Relaxed point defects in TiAlTaO6 (P42nm)

Each is one defect in a periodic cell, named by the atoms that it adds and removes. Nearby atoms may have rearranged, and its site needn't be the most stable one. Unless it was free, the lattice is the bulk crystal's, which may come from another functional.

One interstitial F atom (Al10FO60Ta10Ti10, charge -1), loosely relaxed in r2SCAN:
91
Lattice="4.5754 0 -8.8667 9.1508 4.5754 0 4.5754 -9.1508 0" pbc="T T T"
Ti 13.576 -4.598 -8.851
Ti 9.062 -4.547 -8.856
Ti 18.226 -4.509 -8.824
Ti 13.647 0.096 -8.832
Ti 9.212 0.207 -8.812
O 10.6 1.464 -8.847
F 9.065 -7.401 -7.653
Ta 11.207 -6.934 -7.398
Ta 11.37 -2.274 -7.402
Ta 15.921 -2.317 -7.388
Ta 6.908 -2.201 -7.426
Ta 11.582 2.645 -7.365
O 14.537 -5.476 -7.334
O 10.123 -5.308 -7.349
O 16.922 -4.492 -7.3
O 8.291 -3.674 -7.329
O 12.826 -3.699 -7.341
O 14.615 -0.911 -7.337
O 5.487 -0.83 -7.32
O 10.034 -0.841 -7.343
O 8.255 0.904 -7.338
O 12.886 0.939 -7.343
O 10.56 1.423 -5.959
O 7.81 -5.972 -5.928
O 12.308 -5.986 -5.944
Al 9.171 -4.554 -5.907
Al 13.655 -4.62 -5.909
O 5.961 -3.198 -5.902
O 10.518 -3.162 -5.867
O 15.067 -3.203 -5.883
O 7.819 -1.361 -5.878
O 12.391 -1.371 -5.92
Al 4.556 -0.113 -5.851
Al 13.743 0.009 -5.91
Al 9.186 0.057 -5.921
O 5.957 1.298 -5.814
O 12.487 3.028 -5.664
O 8.269 -8.29 -4.494
O 5.508 -5.468 -4.487
O 10.054 -5.463 -4.493
O 8.267 -3.701 -4.472
O 12.828 -3.7 -4.472
Ti 6.897 -2.348 -4.454
O 10.107 -0.845 -4.494
O 8.329 0.913 -4.468
O 10.015 3.651 -4.483
Ti 6.962 -6.888 -4.427
Ti 11.55 -2.28 -4.435
O 5.522 -0.918 -4.444
O 12.816 0.791 -4.434
Ti 11.389 2.105 -4.43
Ti 6.96 2.251 -4.423
Ta 9.258 -4.6 -2.962
O 6.013 -7.752 -2.936
O 7.757 -5.981 -2.925
O 12.314 -5.968 -2.92
Ta 4.672 -4.628 -2.946
Ta 13.815 -4.628 -2.939
O 6.009 -3.173 -2.906
O 10.574 -3.15 -2.913
O 3.168 -1.406 -2.89
O 7.775 -1.437 -2.914
O 12.347 -1.43 -2.899
Ta 4.615 -0.097 -2.925
Ta 9.207 -0.104 -2.936
O 6.007 1.396 -2.935
O 10.571 1.392 -2.851
Al 6.924 -6.879 -1.504
O 8.232 -3.667 -1.475
O 3.69 -3.649 -1.487
Al 2.316 -2.276 -1.475
Al 6.886 -2.277 -1.479
Al 11.439 -2.276 -1.475
O 10.085 -0.931 -1.451
O 8.226 0.875 -1.491
O 3.762 0.972 -1.494
Al 6.857 2.249 -1.513
O 5.502 -5.532 -1.424
O 10.066 -5.508 -1.449
O 12.828 -3.632 -1.441
O 5.548 -0.9 -1.442
O 10.067 3.643 -1.448
O 6.168 -7.893 -0.176
O 7.846 3.088 -0.201
O 3.119 -5.889 -0.052
O 5.975 -3.151 -0.064
O 10.553 -3.181 -0.053
O 7.728 -5.979 -0.023
O 3.207 -1.374 -0.049
O 7.782 -1.388 -0.019
O 10.568 1.399 -0.02

One interstitial F atom (Al10FO60Ta10Ti10, charge +1), loosely relaxed in r2SCAN:
91
Lattice="4.5754 0 -8.8667 9.1508 4.5754 0 4.5754 -9.1508 0" pbc="T T T"
Ti 13.769 -0.089 -8.831
O 10.614 0.107 -7.945
O 8.276 -8.29 -7.363
Ta 11.403 -6.883 -7.433
O 14.631 -5.51 -7.364
O 10.046 -5.427 -7.366
O 8.263 -3.7 -7.355
Ta 11.576 -2.456 -7.366
Ta 6.8 -2.369 -7.357
Ta 16.052 -2.337 -7.395
O 5.445 -0.888 -7.358
O 12.911 -3.773 -7.345
O 14.63 -0.869 -7.341
O 8.27 0.873 -7.344
O 12.939 0.914 -7.341
Ta 11.409 2.117 -7.337
O 10.031 -0.932 -7.134
O 12.327 3.148 -5.965
O 7.799 -5.938 -5.912
O 12.375 -5.95 -5.919
Al 9.156 -4.559 -5.935
Al 13.772 -4.617 -5.913
O 5.942 -3.215 -5.864
O 10.519 -3.196 -5.915
O 15.101 -3.205 -5.918
O 7.762 -1.354 -5.918
O 12.379 -1.358 -5.926
Al 4.566 0.001 -5.949
Al 13.742 -0.009 -5.898
O 5.927 1.387 -5.921
Al 9.053 0.049 -5.825
O 10.468 1.382 -5.799
O 8.235 -8.278 -4.511
Ti 11.4 -6.755 -4.479
O 5.478 -5.463 -4.474
O 10.036 -5.427 -4.495
O 12.836 -3.666 -4.51
O 8.252 -3.642 -4.525
O 5.455 -0.884 -4.508
O 12.831 0.902 -4.478
O 10.085 3.719 -4.472
Ti 6.879 -6.823 -4.439
Ti 6.892 -2.209 -4.392
Ti 11.404 -2.183 -4.408
O 10.008 -0.876 -4.435
O 8.194 0.896 -4.439
Ti 11.461 2.368 -4.384
O 12.365 -5.955 -2.989
Ta 4.583 -4.522 -2.968
Ta 9.085 -4.462 -2.976
Ta 13.712 -4.462 -2.991
Ta 4.623 0.059 -2.994
O 5.985 -7.692 -2.921
O 7.762 -5.967 -2.937
O 5.995 -3.14 -2.908
O 10.55 -3.112 -2.937
O 3.183 -1.399 -2.904
O 7.736 -1.402 -2.895
O 12.334 -1.405 -2.92
Ta 9.117 0.106 -2.914
O 10.547 1.44 -2.903
O 5.975 1.47 -2.936
O 10.147 -5.378 -1.568
Al 6.942 2.414 -1.592
Al 6.848 -6.821 -1.499
O 5.51 -5.461 -1.464
O 12.784 -3.664 -1.462
O 3.653 -3.641 -1.472
Al 2.279 -2.274 -1.482
Al 6.847 -2.261 -1.454
Al 11.438 -2.274 -1.488
O 5.48 -0.876 -1.481
O 10.074 -0.896 -1.477
O 3.609 0.923 -1.507
O 10.063 3.671 -1.483
O 8.217 -3.664 -1.448
O 8.164 0.928 -1.43
F 5.762 1.777 -0.327
O 5.966 -7.752 -0.06
O 3.183 -5.96 -0.055
O 7.797 -5.985 -0.069
Ti 4.391 -0.018 -0.061
O 10.546 1.398 -0.062
Ti 9.266 -4.684 -0.031
Ti 4.56 -4.577 -0.003
O 10.539 -3.17 -0.047
O 5.952 -3.13 -0.02
O 3.165 -1.409 -0.033
O 7.817 -1.449 -0.028
O 7.734 3.132 -0.033
Ti 9.134 4.468 -0.015
